Relaxed structures: Pnma LaRhO3(100) on Fd-3m Si(110)

1 cell of LaRhO3(100) on 2 of Si(110), with [001] along [001]; the film is strained by −1.5% and −2.5% in the plane and +2.7% along its normal. The learned potential PET-MAD placed the film on the substrate, for up to three pairs of terminations. DFT then relaxed up to 6 Å on each side of the interface, with the rest of the substrate held and the rest of the film rigid, and the same atoms of each slab alone.

The interface (4 H, 16 La, 48 O, 16 Rh and 48 Si atoms), relaxed in r2SCAN+rVV10:
132
Lattice="0 5.431 0 -7.6806 0 0 0 0 60.48" pbc="T T F"
H -7.673 2.223 7.034
H -3.832 2.223 7.034
H -5.749 4.58 7.033
H -1.909 4.58 7.033
Si -5.753 0.02 8.249
Si -1.913 0.02 8.249
Si -7.672 1.355 8.25
Si -3.832 1.355 8.25
Si -7.675 2.723 10.15
Si -3.835 2.723 10.15
Si -5.754 4.077 10.148
Si -1.914 4.077 10.148
Si -5.758 0.004 12.063
Si -1.918 0.004 12.063
Si -7.677 1.359 12.062
Si -3.836 1.359 12.062
Si -3.84 2.716 13.977
Si 0 2.716 13.977
Si -5.76 4.073 13.977
Si -1.92 4.073 13.977
Si -5.76 0 15.897
Si -1.92 0 15.897
Si -3.84 1.358 15.897
Si 0 1.358 15.897
Si -3.84 2.716 17.817
Si 0 2.716 17.817
Si -5.76 4.073 17.817
Si -1.92 4.073 17.817
Si -5.76 0 19.737
Si -1.92 0 19.737
Si -3.84 1.358 19.737
Si 0 1.358 19.737
Si -3.84 2.716 21.657
Si 0 2.716 21.657
Si -5.76 4.073 21.657
Si -1.92 4.073 21.657
Si -5.76 0 23.577
Si -1.92 0 23.577
Si -3.84 1.358 23.577
Si 0 1.358 23.577
Si -7.673 2.743 25.47
Si -3.838 2.703 25.494
Si -5.737 4.071 25.511
Si -1.934 4.078 25.514
Si -7.649 1.304 27.299
Si -1.924 0.033 27.43
Si -3.855 1.41 27.445
Si -5.724 5.412 27.462
Si -7.628 2.591 29.209
Si -1.825 4.066 29.315
Si -3.814 2.821 29.38
Si -5.908 4.164 29.463
O -7.543 1.64 30.574
O -3.585 1.728 30.616
O -1.567 4.699 30.847
Rh -7.191 5.134 31.34
Rh -3.584 5.153 31.462
O -5.415 0.112 32.085
La -5.507 2.423 32.118
La -1.686 2.452 32.257
O -7.264 3.741 32.902
O -3.758 3.702 32.973
O -0.005 1.142 33.589
O -3.226 1.14 33.653
La -5.428 5.274 34.443
O -1.611 3.302 34.6
O -5.451 2.19 34.793
Rh -7.408 2.736 34.807
Rh -3.489 2.743 34.832
La -1.598 0.149 35.177
O -6.999 4.441 36.003
O -3.886 4.46 36.017
O -3.142 1.739 36.557
O -0.033 1.743 36.566
La -5.441 2.893 37.35
O -1.595 4.942 37.55
Rh -7.356 0.07 37.743
Rh -3.517 0.069 37.741
O -5.436 0.629 37.941
La -1.594 2.677 38.132
O -6.991 3.827 38.927
O -3.885 3.824 38.923
O -3.157 1.11 39.501
O -0.049 1.114 39.499
La -5.431 5.39 40.292
O -1.596 3.341 40.484
Rh -7.356 2.784 40.681
Rh -3.515 2.782 40.682
O -5.435 2.225 40.879
La -1.597 0.174 41.072
O -6.987 4.461 41.866
O -3.879 4.458 41.862
O -3.142 1.739 42.435
O -0.033 1.743 42.444
La -5.441 2.893 43.228
O -1.595 4.942 43.428
Rh -7.356 0.07 43.621
Rh -3.517 0.069 43.619
O -5.436 0.629 43.819
La -1.594 2.677 44.01
O -6.991 3.827 44.805
O -3.885 3.824 44.801
O -3.157 1.11 45.379
O -0.049 1.114 45.376
La -5.431 5.39 46.169
O -1.596 3.341 46.362
Rh -7.356 2.784 46.559
Rh -3.515 2.782 46.56
O -5.435 2.225 46.757
La -1.597 0.174 46.949
O -6.987 4.461 47.744
O -3.879 4.458 47.74
O -3.16 1.73 48.311
O -0.028 1.734 48.315
La -5.436 2.847 49.077
O -1.595 4.939 49.287
Rh -7.353 0.067 49.539
Rh -3.518 0.065 49.539
O -5.435 0.615 49.838
La -1.597 2.629 49.9
O -7.041 3.778 50.567
O -3.833 3.777 50.565
O -3.157 1.116 51.288
O -0.036 1.12 51.285
La -5.436 0.011 52.224
O -1.598 3.327 52.239
Rh -7.272 2.937 52.37
Rh -3.6 2.933 52.373
O -5.437 2.386 52.697
La -1.598 0.101 52.869
O -7.217 4.564 53.465
O -3.658 4.561 53.467

The strained slab of Pnma LaRhO3(100) alone (16 La, 48 O and 16 Rh atoms), relaxed in r2SCAN+rVV10:
80
Lattice="0 5.431 0 -7.6806 0 0 0 0 35.84" pbc="T T F"
O -7.487 1.926 6.62
O -3.38 1.926 6.619
La -5.434 2.953 7.166
O -1.593 5.15 7.403
Rh -7.417 0.297 7.709
Rh -3.449 0.297 7.709
O -5.433 0.801 7.924
La -1.593 2.812 7.878
O -6.976 3.876 8.811
O -3.891 3.876 8.811
O -3.171 1.101 9.494
O -0.014 1.102 9.495
La -5.433 5.386 10.192
O -1.593 3.348 10.272
Rh -7.348 2.803 10.541
Rh -3.518 2.803 10.54
O -5.433 2.246 10.786
La -1.592 0.153 10.999
O -7 4.462 11.767
O -3.868 4.459 11.767
O -3.14 1.755 12.326
O -0.032 1.759 12.335
La -5.44 2.909 13.119
O -1.593 4.958 13.319
Rh -7.355 0.086 13.512
Rh -3.516 0.085 13.51
O -5.435 0.645 13.71
La -1.593 2.693 13.901
O -6.989 3.843 14.696
O -3.884 3.84 14.692
O -3.156 1.126 15.27
O -0.048 1.13 15.268
La -5.43 5.406 16.061
O -1.595 3.357 16.253
Rh -7.355 2.8 16.45
Rh -3.514 2.798 16.451
O -5.433 2.241 16.648
La -1.596 0.19 16.841
O -6.986 4.477 17.635
O -3.877 4.474 17.631
O -3.14 1.755 18.204
O -0.032 1.759 18.212
La -5.44 2.909 18.997
O -1.593 4.958 19.197
Rh -7.355 0.086 19.39
Rh -3.516 0.085 19.388
O -5.435 0.645 19.588
La -1.593 2.693 19.779
O -6.989 3.843 20.574
O -3.884 3.84 20.57
O -3.156 1.126 21.148
O -0.048 1.13 21.145
La -5.43 5.406 21.939
O -1.595 3.357 22.131
Rh -7.355 2.8 22.328
Rh -3.514 2.798 22.329
O -5.433 2.241 22.526
La -1.596 0.19 22.718
O -6.986 4.477 23.513
O -3.877 4.474 23.509
O -3.158 1.746 24.08
O -0.026 1.75 24.084
La -5.435 2.863 24.846
O -1.593 4.955 25.055
Rh -7.351 0.083 25.308
Rh -3.517 0.081 25.308
O -5.433 0.631 25.607
La -1.596 2.645 25.669
O -7.04 3.794 26.336
O -3.832 3.793 26.334
O -3.156 1.132 27.058
O -0.035 1.136 27.054
La -5.435 0.027 27.993
O -1.597 3.343 28.008
Rh -3.599 2.949 28.142
Rh -7.271 2.953 28.14
O -5.436 2.402 28.466
La -1.596 0.117 28.638
O -7.216 4.58 29.234
O -3.657 4.577 29.236

The interface (4 H, 16 La, 48 O, 16 Rh and 48 Si atoms), relaxed in r2SCAN+rVV10:
132
Lattice="0 5.431 0 -7.6806 0 0 0 0 60.48" pbc="T T F"
H -7.673 2.223 6.997
H -3.832 2.223 6.997
H -5.749 4.58 6.997
H -1.909 4.58 6.997
Si -5.753 0.02 8.213
Si -1.913 0.02 8.213
Si -7.672 1.355 8.214
Si -3.832 1.355 8.214
Si -7.675 2.723 10.113
Si -3.835 2.723 10.113
Si -5.754 4.077 10.112
Si -1.914 4.077 10.112
Si -5.758 0.004 12.027
Si -1.918 0.004 12.027
Si -7.677 1.359 12.026
Si -3.836 1.359 12.026
Si -3.84 2.716 13.94
Si 0 2.716 13.94
Si -5.76 4.073 13.94
Si -1.92 4.073 13.94
Si -5.76 0 15.86
Si -1.92 0 15.86
Si -3.84 1.358 15.86
Si 0 1.358 15.86
Si -3.84 2.716 17.781
Si 0 2.716 17.781
Si -5.76 4.073 17.781
Si -1.92 4.073 17.781
Si -5.76 0 19.701
Si -1.92 0 19.701
Si -3.84 1.358 19.701
Si 0 1.358 19.701
Si -3.84 2.716 21.621
Si 0 2.716 21.621
Si -5.76 4.073 21.621
Si -1.92 4.073 21.621
Si -5.76 0 23.541
Si -1.92 0 23.541
Si -3.84 1.358 23.541
Si 0 1.358 23.541
Si -0.008 2.753 25.408
Si -1.943 4.069 25.438
Si -3.84 2.697 25.5
Si -5.75 4.076 25.495
Si -0.052 1.351 27.255
Si -5.784 0.077 27.382
Si -3.834 1.328 27.443
Si -1.919 5.38 27.368
Si -7.505 2.724 29.1
Si -1.889 3.915 29.247
Si -3.907 2.794 29.292
Si -5.758 4.188 29.31
O -6.817 1.774 30.299
O -2.138 4.864 30.614
O -4.046 2.404 30.964
Rh -5.996 3.132 31.611
Rh -2.103 3.008 31.663
La -0.193 0.359 31.904
La -3.923 0.258 32.234
O -0.198 3.506 32.168
O -1.861 1.456 33.012
O -6.17 1.496 33.056
O -5.476 4.25 33.392
O -2.435 4.307 33.659
La -0.195 3.045 34.469
O -4.012 1.016 34.56
Rh -5.895 0.43 34.765
Rh -2.128 0.461 34.84
O -0.169 5.337 34.856
La -4.013 3.293 35.167
O -6.278 2.094 35.968
O -1.728 2.161 36.009
O -5.556 4.835 36.547
O -2.447 4.839 36.556
La -0.175 0.557 37.34
O -4.009 2.607 37.54
Rh -5.931 3.164 37.732
Rh -2.09 3.166 37.733
O -0.17 3.724 37.931
La -4.009 0.342 38.122
O -6.3 1.489 38.914
O -1.724 1.492 38.917
O -5.571 4.206 39.491
O -2.463 4.21 39.489
La -0.165 3.055 40.282
O -4.01 1.006 40.474
Rh -5.929 0.446 40.672
Rh -2.089 0.449 40.671
O -0.168 5.32 40.869
La -4.012 3.269 41.062
O -6.293 2.122 41.852
O -1.72 2.125 41.856
O -5.556 4.835 42.425
O -2.447 4.839 42.434
La -0.175 0.557 43.218
O -4.009 2.607 43.418
Rh -5.931 3.164 43.609
Rh -2.09 3.166 43.611
O -0.17 3.724 43.809
La -4.009 0.342 44
O -6.3 1.489 44.791
O -1.724 1.492 44.795
O -5.571 4.206 45.369
O -2.463 4.21 45.367
La -0.165 3.055 46.16
O -4.01 1.006 46.352
Rh -2.089 0.449 46.549
Rh -5.929 0.446 46.55
O -0.168 5.32 46.747
La -4.012 3.269 46.94
O -6.293 2.122 47.73
O -1.72 2.125 47.734
O -5.568 4.834 48.299
O -2.418 4.84 48.315
La -0.146 0.557 49.107
O -4.019 2.624 49.263
Rh -5.961 3.164 49.486
Rh -2.077 3.178 49.534
La -3.976 0.361 49.839
O -0.169 3.742 49.866
O -1.813 1.443 50.57
O -6.407 1.586 50.772
O -5.333 4.224 51.036
O -2.404 4.179 51.315
Rh -6.111 0.106 52.282
O -4.138 0.804 52.311
La -0.208 3.046 52.289
Rh -2.105 0.558 52.355
O -0.253 0.177 52.777
La -4.029 3.112 52.781
O -1.984 2.184 53.485
O -6.05 3.931 53.518

The strained slab of Pnma LaRhO3(100) alone (16 La, 48 O and 16 Rh atoms), relaxed in r2SCAN+rVV10:
80
Lattice="0 5.431 0 -7.6806 0 0 0 0 35.84" pbc="T T F"
O -5.853 1.25 6.545
O -2.251 4.935 6.587
La -0.197 0.437 7.28
O -3.96 2.935 7.253
Rh -2.122 3.305 7.715
La -4.027 0.361 7.798
Rh -5.77 2.853 7.78
O -0.07 3.589 7.786
O -1.795 1.492 8.767
O -6.527 1.514 9.024
O -5.488 4.298 9.31
O -2.386 4.176 9.48
O -4.019 1.029 10.214
La -0.209 3.095 10.23
Rh -2.108 0.475 10.535
Rh -5.913 0.46 10.579
O -0.17 5.35 10.79
La -4.049 3.283 10.958
O -6.298 2.135 11.764
O -1.763 2.124 11.757
O -5.568 4.843 12.325
O -2.46 4.848 12.333
La -0.188 0.566 13.118
O -4.021 2.616 13.318
Rh -5.944 3.173 13.509
Rh -2.102 3.174 13.511
O -0.183 3.733 13.709
La -4.021 0.35 13.9
O -6.312 1.497 14.691
O -1.737 1.501 14.695
O -5.584 4.214 15.268
O -2.476 4.218 15.266
La -0.178 3.063 16.059
O -4.023 1.014 16.252
Rh -5.942 0.455 16.45
Rh -2.102 0.457 16.449
O -0.181 5.329 16.647
La -4.024 3.278 16.839
O -6.306 2.131 17.63
O -1.733 2.134 17.634
O -5.568 4.843 18.202
O -2.46 4.848 18.211
La -0.188 0.566 18.996
O -4.021 2.616 19.195
Rh -5.944 3.173 19.387
Rh -2.102 3.174 19.388
O -0.183 3.733 19.587
La -4.021 0.35 19.778
O -6.312 1.497 20.569
O -1.737 1.501 20.573
O -5.584 4.214 21.146
O -2.476 4.218 21.144
La -0.178 3.063 21.937
O -4.023 1.014 22.13
Rh -5.942 0.455 22.328
Rh -2.102 0.457 22.326
O -0.181 5.329 22.524
La -4.024 3.278 22.717
O -6.306 2.131 23.508
O -1.733 2.134 23.512
O -5.58 4.843 24.076
O -2.431 4.848 24.092
La -0.158 0.565 24.885
O -4.032 2.632 25.04
Rh -5.974 3.172 25.263
Rh -2.09 3.187 25.312
La -3.989 0.37 25.616
O -0.182 3.751 25.643
O -1.826 1.451 26.347
O -6.42 1.595 26.549
O -5.346 4.232 26.813
O -2.417 4.187 27.092
Rh -6.123 0.114 28.059
Rh -2.117 0.567 28.133
O -4.151 0.813 28.089
La -0.221 3.055 28.066
O -0.265 0.186 28.555
La -4.041 3.121 28.558
O -1.997 2.193 29.262
O -6.063 3.939 29.295
